Relaxed structures: amorphous Si56B44 at 2.195 g/cm³

A learned potential made each cell by melting and quenching, and DFT then relaxed it at 0 K.

A cell of the glass, at a fixed density (44 B and 56 Si atoms), relaxed in r2SCAN+rVV10:
100
Lattice="11.572 0 0 0 11.572 0 0 0 11.572" pbc="T T T"
Si 6.079 3.724 0.194
Si 6.417 7.622 0.399
B 9.701 11.138 0.42
Si 10.538 2.664 0.451
Si 0.816 5.489 0.604
B 8.395 8.318 0.623
Si 4.739 9.45 0.553
Si 0.818 9.273 0.741
B 9.768 7.236 0.859
Si 0.719 1.143 0.979
B 11.566 7.39 0.978
B 7.63 4.691 1.078
B 11.294 10.962 1.224
Si 4.497 5.282 1.313
Si 8.168 10.213 1.429
Si 6.242 0.015 1.532
B 6.396 5.958 1.611
B 9.449 2.427 2.121
B 9.897 11.03 2.216
B 8.17 3.564 2.312
B 10.605 7.03 2.397
B 9.002 7.913 2.351
B 7.31 5.015 2.733
B 0.397 8.277 2.651
Si 1.333 4.466 2.788
B 9.496 0.903 2.868
Si 7.567 1.546 2.873
B 9.232 9.634 3.109
Si 3.894 9.686 3.054
B 11.082 10.016 3.054
Si 1.057 2.044 3.152
Si 7.289 7.136 3.208
B 9.698 3.707 3.345
Si 3.204 5.73 3.346
B 10.39 8.42 3.433
Si 10.832 5.385 3.506
B 10.467 2.127 3.596
Si 2.215 8.001 3.868
Si 3.058 0.47 4.058
B 8.109 3.958 4.083
Si 5.951 8.914 4.24
B 7.485 5.483 4.392
B 7.627 2.254 4.841
Si 8.07 9.95 4.819
Si 9.323 0.711 4.887
B 9.346 2.949 4.958
Si 11.432 10.684 5.049
Si 4.208 4.599 5.198
Si 4.28 2.199 5.361
B 11.022 5.909 5.447
Si 10.244 7.938 5.405
B 6.283 1.962 5.786
Si 6.3 5.475 6
B 1.796 8.052 6.046
Si 1.938 11.238 6.014
Si 10.408 4.165 6.207
Si 6.401 7.856 6.348
B 8.448 8.472 6.27
B 0.297 7.053 6.512
B 0.25 8.969 6.473
Si 2.452 1.688 6.999
Si 2.736 4.884 6.998
B 1.845 9.511 7.131
Si 0.892 3.481 7.179
B 1.918 6.662 7.181
Si 6.704 1.472 7.645
B 2.863 8.148 7.69
Si 6.97 3.858 7.756
Si 9.196 4.534 8.204
B 0.378 6.374 8.169
Si 4.947 8.345 8.204
Si 8.944 8.318 8.2
B 0.416 9.669 8.193
Si 8.632 0.362 8.36
B 11.478 4.819 8.517
B 1.873 9.042 8.954
B 10.279 1.038 9.084
Si 3.211 1.742 9.225
Si 3.413 4.105 9.207
Si 2.006 6.988 9.238
Si 11.193 7.992 9.184
Si 5.342 0.8 9.4
Si 8.327 6.376 9.357
Si 8.056 9.959 9.543
Si 11.543 11.13 9.519
Si 5.656 4.542 9.599
B 10.616 4.046 9.674
Si 6.018 6.823 9.732
B 10.115 2.482 9.777
Si 5.668 10.066 9.767
Si 1.881 0.455 10.64
Si 2.624 9.753 10.835
Si 8.94 1.119 10.869
Si 2.871 5.584 10.99
B 10.723 8.34 11.21
B 9.159 9.593 11.23
B 10.856 10.125 11.199
Si 6.593 1.47 11.285
B 10.896 4.478 11.316
Si 9.133 5.522 11.502

A cell of the glass, at a fixed density (44 B and 56 Si atoms), relaxed in r2SCAN+rVV10:
100
Lattice="11.572 0 0 0 11.572 0 0 0 11.572" pbc="T T T"
Si 10.579 8.359 0.078
Si 6.17 0.658 0.233
B 1.433 3.594 0.333
Si 1.385 8.761 0.322
Si 9.238 3.112 0.39
B 2.692 2.658 0.736
Si 1.154 5.47 0.818
Si 10.479 6.084 0.832
Si 0.011 0.275 0.993
Si 11.517 2.628 1.231
Si 4.889 4.121 1.265
Si 9.002 9.711 1.252
Si 6.793 10.332 1.649
Si 3.389 10.976 2.017
Si 5.698 2.08 2.092
B 3.614 2.663 2.149
B 1.624 8.869 2.354
B 9.025 3.6 2.481
Si 4.935 9.309 2.511
B 9.881 5.145 2.644
B 0.017 10.573 2.588
Si 4.197 7.167 2.825
B 4.05 1.109 2.946
B 10.808 3.563 2.9
B 5.017 5.37 2.855
B 9.966 9.732 2.941
B 1.748 10.356 3.14
Si 1.486 5.615 3.202
B 2.222 7.461 3.203
B 8.371 4.896 3.548
B 9.7 2.384 3.581
Si 3.395 4.299 3.626
B 2.89 2.278 3.706
Si 0.926 1.832 3.926
B 6.549 2.696 3.937
B 11.268 4.943 3.866
Si 7.025 11.307 3.866
B 0.661 11.432 3.932
Si 9.168 0.552 3.962
B 5.614 1.191 3.988
B 8.14 3.219 3.976
B 10.655 10.761 4.094
Si 6.449 4.82 4.24
B 1.818 8.818 4.192
Si 9.137 8.432 4.348
Si 9.715 6.077 4.585
B 3.276 7.755 4.575
B 3.964 1.259 4.707
B 11.007 3.269 4.657
Si 4.752 9.338 4.935
B 1.779 10.441 4.934
B 9.294 2.588 5.202
B 3.502 3.027 5.23
Si 7.105 9.461 5.358
B 0.099 10.777 5.503
Si 5.378 2.504 5.588
B 0.924 9.153 5.721
Si 3.463 11.188 5.77
B 0.456 2.579 5.868
Si 10.573 9.093 6.019
Si 3.53 7.642 6.473
Si 0.121 0.765 6.762
Si 2.213 3.096 6.8
Si 6.581 5.537 6.779
Si 8.957 5.579 6.815
Si 9.524 1.755 7.041
Si 1.749 8.714 7.505
Si 5.939 1.739 7.732
Si 7.407 9.874 7.762
B 3.189 11.522 7.783
Si 5.165 7.09 7.984
Si 9.539 8.991 8.15
B 1.479 0.338 8.201
Si 7.876 0.589 8.237
B 2.781 1.65 8.236
Si 8.988 3.729 8.302
Si 1.927 4.863 8.314
Si 6.576 3.83 8.558
Si 9.998 6.721 8.585
Si 0.782 6.875 8.615
B 4.353 0.965 8.73
B 2.17 10.302 8.676
Si 5.961 8.899 9.391
Si 3.746 5.82 9.463
Si 4.102 10.46 9.5
B 0.9 10.991 9.643
Si 1.359 1.662 9.76
Si 10.695 10.041 9.821
B 3.718 2.118 9.857
Si 0.645 3.851 10.053
Si 4.793 3.879 10.31
Si 10.024 4.762 10.266
B 4.42 0.671 10.637
Si 8.103 1.349 10.631
B 2.081 10.225 10.644
Si 1.983 6.845 10.715
B 1.516 0.203 11.204
B 2.884 1.394 11.241
Si 9.647 11.377 11.37
B 3.188 11.265 11.561

A cell of the glass, at a fixed density (44 B and 56 Si atoms), relaxed in r2SCAN+rVV10:
100
Lattice="11.572 0 0 0 11.572 0 0 0 11.572" pbc="T T T"
B 4.93 1.009 0.022
Si 3.179 11.449 0.022
B 9.301 11.376 0.117
B 7.611 10.837 0.36
B 7.959 1.012 0.539
Si 8.215 5.209 0.666
B 5.36 8.435 0.709
Si 11.121 10.801 0.849
Si 10.515 5.786 0.9
Si 4.6 6.419 0.908
B 11.512 8.809 1.043
Si 2.217 6.456 1.188
B 10.005 7.82 1.203
Si 1.736 2.86 1.254
B 7.115 3.654 1.265
Si 3.625 9.489 1.268
B 1.761 8.463 1.406
Si 1.458 0.555 1.525
Si 6.801 9.568 1.743
B 7.528 2.099 1.861
Si 5.387 1.336 2.042
Si 5.518 4.625 2.04
Si 0.654 4.752 2.188
Si 3.784 3.033 2.527
Si 8.568 8.23 2.669
Si 5.043 10.65 2.918
Si 0.87 9.053 3.264
Si 8.632 2.388 3.651
Si 1.466 11.408 3.771
Si 11.066 3.617 4.035
Si 5.858 5.021 4.287
Si 10.281 8.668 4.291
Si 6.982 7.101 4.41
Si 3.73 4.045 4.728
B 4.411 10.171 4.79
Si 0.383 1.601 5.005
Si 6.934 3.16 5.144
Si 2.39 8.701 5.121
Si 4.831 8.069 5.16
B 2.786 10.764 5.229
Si 9.654 1.176 5.419
Si 9.603 10.458 5.706
Si 4.953 1.904 5.965
Si 11.541 4.903 6.019
B 4.291 11.444 6.001
Si 10.454 7.046 6.061
Si 2.46 5.215 6.251
B 3.225 7.218 6.514
Si 8.171 7.377 6.466
Si 5.585 9.863 6.647
B 1.748 10.064 6.568
B 3.443 3.218 6.777
Si 1.948 1.781 6.894
B 2.753 11.441 6.903
B 7.193 3.342 7.107
B 1.919 8.343 7.229
Si 7.923 9.754 7.192
Si 11.39 10.313 7.182
B 4.841 7.863 7.268
Si 8.858 2.217 7.468
B 4.191 10.948 7.794
B 4.741 2.844 7.913
Si 6.473 6.879 7.875
Si 11.516 8.063 7.894
Si 10.617 3.779 7.954
B 3.324 7.972 8.149
B 6.083 3.915 8.151
B 2.719 9.813 8.173
Si 5.228 0.926 8.437
B 4.471 9.238 8.441
Si 0.658 2.231 8.818
B 8.137 10.818 9.014
B 8.545 1.026 9.092
Si 11.489 11.562 9.142
B 6.909 0.489 9.384
Si 9.714 5.406 9.393
B 6.111 4.946 9.489
Si 3.306 6.544 9.519
B 10.601 7.332 9.6
B 6.615 6.575 9.777
B 9.632 11.411 9.889
Si 1.769 10.342 9.97
B 7.835 5.357 10.138
Si 4.326 2.468 10.262
Si 5.436 9.205 10.278
B 6.923 10.532 10.31
B 7.544 1.73 10.431
B 5.014 6.03 10.371
Si 2.086 3.195 10.507
Si 1.601 5.513 10.614
B 11.284 6.066 10.598
B 8.622 10.122 10.612
Si 6.748 3.517 10.827
Si 9.051 8.184 10.787
Si 9.568 1.752 10.885
B 6.515 0.468 11.144
B 7.642 6.818 11.13
B 5.962 7.27 11.179
B 10.946 7.643 11.352
B 0.989 9.106 11.424

A cell of the glass, at a fixed density (44 B and 56 Si atoms), relaxed in r2SCAN+rVV10:
100
Lattice="11.572 0 0 0 11.572 0 0 0 11.572" pbc="T T T"
Si 6.518 7.672 0.179
Si 8.133 9.512 0.249
B 4.395 0.917 0.255
Si 7.659 2.913 0.309
B 8.248 0.925 0.381
Si 4.224 8.215 0.45
B 2.688 0.747 0.727
Si 5.621 10.892 0.761
Si 2.715 6.372 1.132
Si 9.579 7.877 1.12
Si 1.87 2.541 1.211
Si 3.672 4.134 1.173
B 7.516 11.208 1.181
B 2.495 10.629 1.634
B 3.939 0.093 1.839
B 4.182 9.82 1.833
Si 7.712 6.739 2.057
Si 8.099 4.399 2.24
Si 10.898 9.283 2.446
B 1.291 10.119 2.796
Si 4.499 3.156 3.085
B 4.646 1.141 3.207
Si 7.522 11.281 3.17
Si 1.04 1.933 3.388
Si 1.943 6.924 3.431
B 3.278 0.435 3.595
B 1.032 8.723 3.58
Si 4.984 9.067 3.602
B 9.796 10.513 3.586
B 1.734 11.559 3.596
B 6.253 1.243 3.84
Si 9.876 4.283 3.804
Si 6.772 3.281 3.881
Si 10.4 1.992 4.136
Si 7.662 7.928 4.207
B 6.726 9.761 4.308
B 9.341 0.311 4.354
Si 0.358 5.455 4.467
Si 10.013 8.519 4.567
B 1.178 10.198 4.608
Si 4.192 7.054 4.678
Si 4.835 4.669 4.853
Si 4.764 0.488 5.177
Si 1.235 3.438 5.296
Si 10.882 10.647 5.389
B 6.62 1.74 5.482
B 5.421 10.143 5.503
Si 8.093 0.407 6
B 7.088 10.223 5.994
Si 9.169 4.234 6.101
Si 11.167 7.09 6.061
Si 2.349 9.725 6.23
Si 7.076 6.828 6.289
Si 10.877 2.586 6.427
Si 3.239 3.871 6.436
Si 6.763 4.183 6.389
B 4.287 9.132 6.381
B 4.709 7.372 6.736
B 6.124 2.18 7
Si 3.875 1.672 7.138
Si 9.283 6.297 7.166
Si 7.985 8.997 7.302
B 5.9 9.871 7.445
B 10.565 11.068 7.366
Si 0.896 8.411 7.532
B 9.088 0.358 7.746
Si 3.657 5.878 7.701
B 10.653 1.196 7.894
B 6.355 7.948 7.998
B 4.774 8.594 7.982
Si 2.3 11.317 8.023
B 6.447 3.255 8.424
B 9.37 10.086 8.439
B 5.548 1.714 8.471
B 11.293 9.845 8.457
B 0.302 11.568 8.476
Si 5.336 4.953 9.003
Si 2.085 7.031 9.047
Si 6.2 11.374 8.97
B 9.232 1.527 9.09
B 8.317 11.533 9.307
Si 8.975 5.749 9.416
Si 3.06 2.353 9.542
Si 8.258 3.347 9.527
B 5.009 3.03 9.552
Si 6.8 6.696 9.603
Si 3.663 8.707 9.707
B 10.43 9.261 9.784
B 3.146 10.646 9.758
Si 11.128 1.348 9.966
B 11.425 10.76 10.142
B 9.227 10.303 10.286
B 4.727 11.27 10.457
B 3.191 0.593 10.593
B 9.268 0.588 10.633
Si 10.494 7.244 10.626
Si 1.056 3.308 10.665
Si 1.007 5.919 10.844
Si 1.699 10.751 11.247
Si 5.269 2.791 11.541

A cell of the glass, at a fixed density (44 B and 56 Si atoms), relaxed in r2SCAN+rVV10:
100
Lattice="11.572 0 0 0 11.572 0 0 0 11.572" pbc="T T T"
Si 3.693 4.214 0.068
Si 10.958 3.285 0.306
B 6.818 4.05 0.282
Si 0.896 0.559 0.384
Si 4.258 8.236 0.507
B 5.33 5.192 0.606
Si 0.809 8.153 0.823
B 0.496 4.982 0.902
B 2.291 5.357 0.883
Si 3.202 0.452 1.024
Si 6.486 2.188 0.967
B 11.163 6.494 0.966
B 2.606 7.148 0.968
B 6.819 5.488 1.26
B 7.713 7.001 1.296
Si 3.993 2.543 1.714
Si 8.501 8.815 1.937
Si 4.93 9.605 2.323
Si 9.84 2.417 2.358
B 1.497 4.826 2.403
B 2.596 6.206 2.366
B 5.538 5.293 2.505
B 11.446 5.565 2.536
Si 0.219 1.128 2.56
B 0.045 7.352 2.573
B 1.86 7.768 2.583
B 3.536 10.943 2.671
Si 7.668 1.25 2.798
B 7.032 6.176 2.819
Si 7.094 10.407 2.836
Si 1.781 2.931 3.155
Si 10.328 8.696 3.406
B 1.273 6.319 3.456
Si 2.272 9.577 3.584
Si 4.937 3.628 3.723
Si 10.163 4.402 3.664
Si 5.474 7.235 3.835
Si 0.133 10.641 3.875
B 6.048 9.256 4.178
Si 8.307 5.67 4.282
Si 3.788 11.516 4.562
Si 6.683 2.287 4.703
B 2.054 2.915 5.159
Si 9.482 7.503 5.211
B 3.745 3.365 5.433
B 3.262 9.726 5.402
Si 1.743 6.288 5.458
B 5.058 9.865 5.482
B 6.253 8.323 5.6
B 3.172 1.617 5.658
Si 7.378 4.21 5.906
B 5.207 7.03 5.902
Si 0.316 0.039 6.036
Si 10.878 4.222 6.071
B 2.45 4.442 6.054
B 1.407 1.706 6.223
Si 3.375 7.876 6.209
Si 11.192 6.548 6.443
B 1.049 3.384 6.581
B 4.299 2.366 6.827
Si 7.976 8.213 6.803
Si 6.07 1.423 6.914
B 3.957 4.105 7.033
Si 5.551 5.344 6.991
Si 2.139 10.352 6.957
Si 6.07 10.63 7.113
Si 9.089 3.883 7.524
Si 2.644 1 7.619
Si 8.367 10.364 7.747
Si 10.525 11.307 7.917
Si 2.026 4.348 8.187
B 3.777 2.929 8.388
B 7.884 6.956 8.407
B 6.718 5.751 8.625
Si 2.544 8.394 8.55
B 8.388 5.339 8.736
Si 10.909 7.214 8.663
Si 7.28 2.083 8.859
B 9.324 2.281 8.877
Si 0.16 9.448 8.922
B 10.653 1.286 9.23
Si 5.999 9.16 9.156
B 3.227 1.625 9.43
Si 1.4 6.4 9.41
B 6.649 7.29 9.524
B 9.18 6.625 9.556
B 3.058 3.332 9.882
Si 7.058 4.161 9.91
B 1.757 2.266 9.951
B 10.328 2.652 10.106
Si 3.94 9.503 10.12
Si 7.783 10.357 10.059
B 0.247 1.798 10.398
Si 4.239 0.231 10.487
Si 6.561 0.71 10.648
Si 0.072 10.034 11.233
Si 9.394 9.401 11.442
B 1.24 6.345 11.477
Si 6.118 7.006 11.466
Si 9.373 6.982 11.549

A cell of the glass, at a fixed density (44 B and 56 Si atoms), relaxed in r2SCAN+rVV10:
100
Lattice="11.572 0 0 0 11.572 0 0 0 11.572" pbc="T T T"
B 1.916 1.006 0.088
Si 3.045 2.738 0.117
B 10.449 4.729 0.277
Si 6.096 5.24 0.437
Si 0.429 5.967 0.734
Si 9.318 8.871 0.796
Si 3.99 6.115 0.921
Si 2.289 4.617 1.44
Si 10.234 1.187 1.593
Si 5.288 9.695 1.595
Si 0.929 0.504 1.745
Si 4.589 2.358 1.891
Si 9.321 5.06 1.871
B 7.369 4.906 2.05
Si 11.048 7.578 2.181
Si 6.833 2.968 2.258
Si 3.919 7.928 2.36
Si 7.552 9.182 2.393
Si 4.898 0.191 2.748
Si 8.425 1.52 3.131
Si 1.702 8.43 3.072
Si 3.363 3.819 3.416
B 9.956 6.342 3.468
B 8.172 5.644 3.57
Si 1.557 10.765 3.577
Si 7.043 11.219 3.617
B 6.797 4.561 3.725
Si 8.255 7.596 4.028
B 4.176 7.166 4.229
B 7.353 2.908 4.322
Si 3.35 0.391 4.507
Si 4.992 5.257 4.47
B 8.262 4.274 4.737
B 2.54 7.36 4.74
Si 10.99 5.6 5.151
Si 2.648 2.554 5.292
Si 0.491 10.451 5.583
B 6.539 11.102 5.622
Si 6.851 1.583 5.76
Si 1.841 5.779 5.817
Si 4.007 8.591 5.836
B 9.596 4.261 5.857
B 8.419 8.327 5.884
Si 9.82 9.844 5.88
B 10.244 2.705 6.156
Si 1.627 8.443 6.245
Si 4.526 10.883 6.18
B 4.867 4.668 6.414
B 7.646 10.038 6.398
Si 0.603 2.464 6.517
Si 8.963 1.349 6.712
B 3.702 3.305 6.915
Si 11.481 7.032 7.011
Si 8.234 5.276 7.132
B 9.901 8.205 7.095
B 8.953 11.01 7.22
Si 5.719 2.822 7.32
B 3.385 5.003 7.29
B 8.5 7.273 7.259
B 7.307 8.527 7.306
Si 1.015 0.3 7.409
B 9.233 3.338 7.462
B 6.316 4.811 7.451
Si 5.362 7.836 7.545
B 4.928 5.857 7.71
B 9.934 9.761 7.988
Si 3.298 0.317 8.186
B 8.036 9.963 8.205
B 3.978 2.273 8.413
B 2.969 3.771 8.515
B 8.832 8.417 8.527
Si 0.937 3.625 8.571
B 11.275 10.478 8.761
B 8.474 4 8.92
Si 0.017 5.755 8.913
B 6.715 3.815 8.974
B 5.898 5.387 9.09
B 11.417 0.604 9.175
B 4.048 5.136 9.234
Si 9.362 2.199 9.339
B 7.903 11.135 9.288
B 5.498 2.498 9.485
B 11.395 2.261 9.648
Si 4.958 8.4 9.772
B 3.958 3.314 9.927
Si 1.091 9.537 9.94
Si 9.591 5.378 10.072
B 8.304 0.733 10.325
B 5.544 4.111 10.26
Si 3.398 6.725 10.338
Si 6.339 0.847 10.395
Si 6.606 6.849 10.376
Si 1.139 7.188 10.389
Si 8.796 7.584 10.356
B 11.327 11.049 10.399
Si 2.833 11.114 10.498
B 0.555 1.043 10.66
Si 5.041 10.452 10.93
Si 10.769 2.819 11.509
Si 9.669 11.111 11.523
